Relaxed structures: WSSe on SiH

In the stack, the two sheets are strained by up to about 3% to share a cell.

The stack (H6S4Se4Si6W4), relaxed in r2SCAN+rVV10:
24
Lattice="6.5784 0 0 -3.2892 5.697 0 0 0 23.6793" pbc="T T F"
H 6.577 0 6.989
H 3.289 1.899 6.987
H -0.001 3.798 6.989
Si 6.578 0 8.481
Si 3.289 1.899 8.478
Si -0.001 3.798 8.48
Si 2.193 0.002 9.226
Si 5.48 1.899 9.23
Si 2.193 3.795 9.229
H 2.194 0.005 10.716
H 5.479 1.899 10.722
H 2.193 3.793 10.721
Se 0.316 2.07 13.465
Se 3.599 2.069 13.462
Se -1.335 4.912 13.472
Se 1.955 4.923 13.468
W -1.334 3.015 15.15
W 1.956 3.02 15.148
W 0.311 0.171 15.151
W 3.598 0.171 15.15
S 0.311 2.069 16.662
S 3.598 2.069 16.662
S -1.335 4.916 16.663
S 1.954 4.918 16.662
